Relaxed crystal structures

CrF2 (P42/mnm), relaxed in r2SCAN+rVV10:
{"group": "P4_2/mnm", "cell": {"a": 5.152, "c": 3.055}, "sites": [["Cr", "2a", 0, 0, 0], ["F", "4f", 0.3232, 0.3232, 0]]}

Fe2CrO4F2 (P42/mnm), relaxed in r2SCAN+rVV10:
{"group": "P4_2/mnm", "cell": {"a": 4.458, "c": 9.109}, "sites": [["Cr", "2a", 0, 0, 0], ["Fe", "4e", 0, 0, 0.3136], ["F", "4f", 0.3007, 0.3007, 0], ["O", "8j", 0.2984, 0.2984, 0.3433]]}

SrCrHO2 (P42/mmc), relaxed in r2SCAN+rVV10:
{"group": "P4_2/mmc", "cell": {"a": 3.767, "c": 7.84}, "sites": [["Sr", "2e", 0, 0, 0.25], ["Cr", "2b", 0.5, 0.5, 0], ["O", "2c", 0, 0.5, 0], ["O", "2f", 0.5, 0.5, 0.25], ["H", "2d", 0, 0.5, 0.5]]}

CaCrHO2 (P42/mnm), relaxed in r2SCAN+rVV10:
{"group": "P4_2/mnm", "cell": {"a": 5.155, "c": 7.836}, "sites": [["Ca", "4e", 0, 0, 0.2381], ["Cr", "4c", 0, 0.5, 0], ["O", "4d", 0, 0.5, 0.25], ["O", "4f", 0.1964, 0.1964, 0], ["H", "4g", 0.2995, 0.7005, 0]]}

LaAcCr2O6 (P42/mnm), relaxed in r2SCAN+rVV10:
{"group": "P4_2/mnm", "cell": {"a": 5.492, "c": 7.846}, "sites": [["La", "2a", 0, 0, 0], ["Ac", "2b", 0, 0, 0.5], ["Cr", "4d", 0, 0.5, 0.25], ["O", "4c", 0, 0.5, 0], ["O", "8j", 0.2192, 0.2192, 0.245]]}

CrThN2H (P42/mnm), relaxed in r2SCAN+rVV10:
{"group": "P4_2/mnm", "cell": {"a": 5.273, "c": 8.032}, "sites": [["Th", "4e", 0, 0, 0.2376], ["Cr", "4c", 0, 0.5, 0], ["N", "4d", 0, 0.5, 0.25], ["N", "4f", 0.1915, 0.1915, 0], ["H", "4g", 0.2963, 0.7037, 0]]}

Cr2OsO6 (P42/mnm), relaxed in r2SCAN+rVV10:
{"group": "P4_2/mnm", "cell": {"a": 4.459, "c": 9.003}, "sites": [["Os", "2a", 0, 0, 0], ["Cr", "4e", 0, 0, 0.333], ["O", "4f", 0.2988, 0.2988, 0], ["O", "8j", 0.3045, 0.3045, 0.3327]]}

AcCrHO2 (P42/mnm), relaxed in r2SCAN+rVV10:
{"group": "P4_2/mnm", "cell": {"a": 5.55, "c": 8.007}, "sites": [["Ac", "4e", 0, 0, 0.2485], ["Cr", "4c", 0, 0.5, 0], ["O", "4d", 0, 0.5, 0.25], ["O", "4f", 0.2103, 0.2103, 0], ["H", "4g", 0.2887, 0.7113, 0]]}
